Relaxed structures: P21/m Nb2Se3(10-1) on Fm-3m Cu(110)

3 cells of Nb2Se3(10-1) on 12 of Cu(110), with [010] along [2-2-1]; the film is strained by +3.4% and +1.3% in the plane and −1.4% along its normal. The learned potential PET-MAD placed the film on the substrate, for up to three pairs of terminations. DFT then relaxed up to 6 Å on each side of the interface, with the rest of the substrate held and the rest of the film rigid, and the same atoms of each slab alone.

The interface (120 Cu, 24 Nb and 36 Se atoms), relaxed in r2SCAN+rVV10:
180
Lattice="10.0957 3.5694 0 0 10.7081 0 0 0 35.84" pbc="T T F"
Cu 1.266 1.783 6.726
Cu 3.789 1.783 6.726
Cu 1.266 5.352 6.726
Cu 3.789 5.352 6.726
Cu 6.313 5.352 6.726
Cu 8.837 5.352 6.726
Cu 1.266 8.921 6.726
Cu 3.789 8.921 6.726
Cu 6.313 8.921 6.726
Cu 8.837 8.921 6.726
Cu 6.313 12.491 6.726
Cu 8.837 12.491 6.726
Cu 0.004 3.568 7.862
Cu 2.528 3.568 7.862
Cu 5.052 3.568 7.862
Cu 7.576 3.568 7.862
Cu 0.004 7.137 7.862
Cu 2.528 7.137 7.862
Cu 5.052 7.137 7.862
Cu 7.576 7.137 7.862
Cu 0.004 10.706 7.862
Cu 2.528 10.706 7.862
Cu 5.052 10.706 7.862
Cu 7.576 10.706 7.862
Cu 1.267 1.785 9.159
Cu 3.791 1.785 9.159
Cu 1.267 5.354 9.159
Cu 3.791 5.354 9.159
Cu 6.315 5.354 9.159
Cu 8.838 5.354 9.159
Cu 1.267 8.924 9.159
Cu 3.791 8.924 9.159
Cu 6.315 8.924 9.159
Cu 8.838 8.924 9.159
Cu 6.315 12.493 9.159
Cu 8.838 12.493 9.159
Cu 0.001 0 10.394
Cu 0.001 3.569 10.394
Cu 2.525 3.569 10.394
Cu 5.049 3.569 10.394
Cu 7.573 3.569 10.394
Cu 0.001 7.139 10.394
Cu 2.525 7.139 10.394
Cu 5.049 7.139 10.394
Cu 7.573 7.139 10.394
Cu 2.525 10.708 10.394
Cu 5.049 10.708 10.394
Cu 7.573 10.708 10.394
Cu 1.262 1.785 11.632
Cu 3.786 1.785 11.632
Cu 1.262 5.354 11.632
Cu 3.786 5.354 11.632
Cu 6.31 5.354 11.632
Cu 8.834 5.354 11.632
Cu 1.262 8.924 11.632
Cu 3.786 8.924 11.632
Cu 6.31 8.923 11.632
Cu 8.834 8.924 11.632
Cu 6.31 12.493 11.632
Cu 8.834 12.493 11.632
Cu 2.515 3.565 12.901
Cu 5.031 3.568 12.89
Cu 7.561 3.564 12.895
Cu 0.002 7.142 12.887
Cu 2.52 7.145 12.902
Cu 5.038 7.138 12.877
Cu 7.565 7.138 12.888
Cu 10.095 7.135 12.88
Cu 0 10.706 12.886
Cu 2.521 10.712 12.894
Cu 5.042 10.716 12.887
Cu 7.573 10.715 12.892
Cu 1.25 1.768 14.131
Cu 3.774 1.784 14.144
Cu 6.288 5.342 14.121
Cu 8.821 5.349 14.114
Cu 1.26 5.355 14.131
Cu 3.76 5.352 14.14
Cu 1.257 8.934 14.142
Cu 3.776 8.943 14.123
Cu 6.302 8.935 14.111
Cu 8.828 8.92 14.118
Cu 6.295 12.498 14.136
Cu 8.831 12.504 14.132
Cu 5.023 7.144 15.34
Cu 2.502 3.542 15.424
Cu 5.011 3.556 15.404
Cu 7.553 3.571 15.401
Cu 10.074 3.568 15.4
Cu 7.547 7.129 15.382
Cu 10.093 7.128 15.359
Cu 2.507 7.163 15.436
Cu 2.513 10.715 15.417
Cu 5.038 10.728 15.398
Cu 7.562 10.726 15.382
Cu 10.09 10.726 15.378
Cu 3.761 5.344 16.648
Cu 6.296 5.325 16.635
Cu 8.797 5.343 16.616
Cu 1.246 5.377 16.631
Cu 3.77 8.937 16.633
Cu 6.309 8.945 16.607
Cu 8.802 8.938 16.605
Cu 1.242 1.761 16.672
Cu 3.747 1.75 16.717
Cu 1.232 8.972 16.681
Cu 6.304 12.509 16.668
Cu 8.789 12.513 16.66
Cu 5.062 7.153 17.718
Cu 5.026 3.538 17.842
Cu 7.561 7.138 17.849
Cu 10.061 7.143 17.757
Cu 10.057 10.71 17.782
Cu 2.48 3.57 17.902
Cu 7.548 3.552 17.914
Cu 10.059 3.599 17.886
Cu 2.513 7.175 17.948
Cu 5.01 10.719 17.874
Cu 7.53 10.738 17.858
Cu 2.492 10.694 18.011
Se 2.449 5.344 19.727
Se 9.113 7.75 19.849
Se 3.001 8.985 19.847
Se 5.748 6.538 19.856
Se 6.335 10.23 19.922
Se 9.714 11.433 19.967
Se 8.505 4.285 20.08
Se 1.757 1.978 20.151
Se 5.056 3.146 20.196
Nb 0.778 10.338 20.529
Nb 4.018 11.492 20.53
Nb 7.328 12.652 20.53
Nb 1.763 7.166 21.467
Nb 5.043 8.326 21.522
Nb 8.565 9.586 21.54
Nb 0.963 4.289 21.576
Nb 4.205 5.418 21.609
Nb 7.637 6.588 21.596
Nb 2.008 1.118 22.626
Nb 5.356 2.288 22.649
Nb 8.727 3.501 22.584
Se 0.926 9.486 22.926
Se 4.295 10.646 22.922
Se 7.672 11.869 22.924
Se 6.978 8.444 23.188
Se 3.011 3.605 23.305
Se 6.385 4.774 23.279
Se 9.752 5.974 23.265
Se 0.3 6.071 23.258
Se 3.573 7.243 23.259
Se 2.025 1.017 25.62
Se 5.39 2.207 25.62
Se 8.756 3.397 25.62
Se 1.409 8.107 25.782
Se 4.774 9.297 25.782
Se 8.139 10.486 25.782
Se 0.729 4.689 25.935
Se 4.094 5.878 25.935
Se 7.459 7.068 25.935
Nb 3.036 3.521 26.224
Nb 6.401 4.711 26.224
Nb 9.766 5.901 26.224
Nb 0.762 9.93 27.402
Nb 4.128 11.12 27.402
Nb 7.493 12.309 27.402
Nb 3.266 8.205 27.535
Nb 6.631 9.395 27.535
Nb 9.997 10.585 27.535
Nb 1.004 3.9 28.27
Nb 4.37 5.09 28.27
Nb 7.735 6.28 28.27
Se 3.292 2.784 28.73
Se 6.657 3.974 28.73
Se 10.023 5.164 28.73
Se 2.065 6.258 29.047
Se 5.431 7.447 29.047
Se 8.796 8.637 29.047
Se 2.625 10.018 29.186
Se 5.99 11.207 29.186
Se 9.355 12.397 29.186

The strained slab of P21/m Nb2Se3(10-1) alone (24 Nb and 36 Se atoms), relaxed in r2SCAN+rVV10:
60
Lattice="10.0957 3.5694 0 0 10.7081 0 0 0 23.04" pbc="T T F"
Se 2.313 5.508 6.774
Se 6.28 10.376 6.844
Se 9.161 7.822 6.938
Se 2.93 9.142 6.933
Se 9.636 11.526 6.932
Se 5.646 6.564 6.959
Se 1.698 1.905 7.292
Se 5.043 3.101 7.282
Se 8.444 4.323 7.29
Nb 0.626 10.281 7.722
Nb 3.967 11.486 7.73
Nb 7.37 12.724 7.722
Nb 5.266 8.576 8.449
Nb 8.188 9.605 8.442
Nb 1.703 7.226 8.524
Nb 7.609 6.654 8.58
Nb 1.178 4.234 8.681
Nb 3.99 5.226 8.678
Nb 1.985 1.113 9.779
Nb 5.329 2.317 9.774
Nb 8.683 3.518 9.776
Se 0.155 6.033 10.147
Se 3.656 7.272 10.143
Se 0.893 9.485 10.089
Se 4.292 10.674 10.091
Se 7.619 11.873 10.079
Se 6.972 8.393 10.291
Se 6.342 4.784 10.385
Se 9.733 5.978 10.378
Se 2.992 3.578 10.47
Se 1.999 1.025 12.716
Se 5.365 2.215 12.716
Se 8.73 3.405 12.716
Se 1.383 8.115 12.878
Se 4.748 9.305 12.878
Se 8.113 10.494 12.878
Se 0.703 4.697 13.031
Se 4.068 5.886 13.031
Se 7.434 7.076 13.031
Nb 3.01 3.529 13.32
Nb 6.375 4.719 13.32
Nb 9.741 5.909 13.32
Nb 0.736 9.938 14.499
Nb 4.102 11.127 14.499
Nb 7.467 12.317 14.499
Nb 3.24 8.213 14.631
Nb 6.606 9.403 14.631
Nb 9.971 10.593 14.631
Nb 0.979 3.908 15.366
Nb 4.344 5.098 15.366
Nb 7.709 6.288 15.366
Se 3.266 2.792 15.826
Se 6.632 3.982 15.826
Se 9.997 5.172 15.826
Se 2.04 6.266 16.144
Se 5.405 7.455 16.144
Se 8.77 8.645 16.144
Se 2.599 10.025 16.283
Se 5.964 11.215 16.283
Se 9.329 12.405 16.283
